Trigonal In8Se3 from first principles

This crystal was derived from Bi8Se3 (R-3m; itself a constructed crystal) by replacing Bi by In.

VASP relaxed the cell in r2SCAN+rVV10, with PBE PAW potentials (Se, In_d), a 450 eV cutoff, Gaussian smearing of 0.1 eV. A copy was also relaxed with rev-vdW-DF2 (VASP).

Computing times, on virtual CPUs of a shared Intel Xeon server
Method | k-points | One run
r2SCAN+rVV10 (VASP) | 8×8×8 | 5.8 min on 16 CPUs
rev-vdW-DF2 (VASP) | 8×8×8 | 2.5 min on 12 CPUs
TM (VASP) | 8×8×8 | 17 min on 8 CPUs
HSE06 (VASP) | 5×5×5 | 2.6 h on 16 CPUs
One run is the wall time to compute the 11-atom cell from scratch, at fixed geometry with those k-points, plus any analysis of its bands, orbitals and charges, which differs between methods.

The density of states is a broadened average over interpolated bands, and can be 20% or more from the value at the Fermi level itself.

Property | r2SCAN+rVV10 | rev-vdW-DF2
Formation energy (eV/atom) | −0.296 | −0.228
Volume per atom (Å³) | 26.11 | 27.09
Density of states within 0.4 eV of E_F (states/eV per atom) | 0.39 | 0.42

It has no band gap in r2SCAN+rVV10, and the states at the Fermi level are mainly In p and In s.

The crystal is trigonal (R-3m). Its primitive cell in POSCAR format:
In8Se3
1.0
1.9996 3.4633 0
-1.9996 3.4633 0
0 -2.3089 20.737
Se In
3 8
Direct
0 0 0
0.2779 0.2779 0.8336
0.7221 0.7221 0.1664
0.085 0.085 0.2549
0.915 0.915 0.7451
0.1832 0.1832 0.5496
0.8168 0.8168 0.4504
0.3613 0.3613 0.0838
0.6387 0.6387 0.9162
0.4512 0.4512 0.3535
0.5488 0.5488 0.6465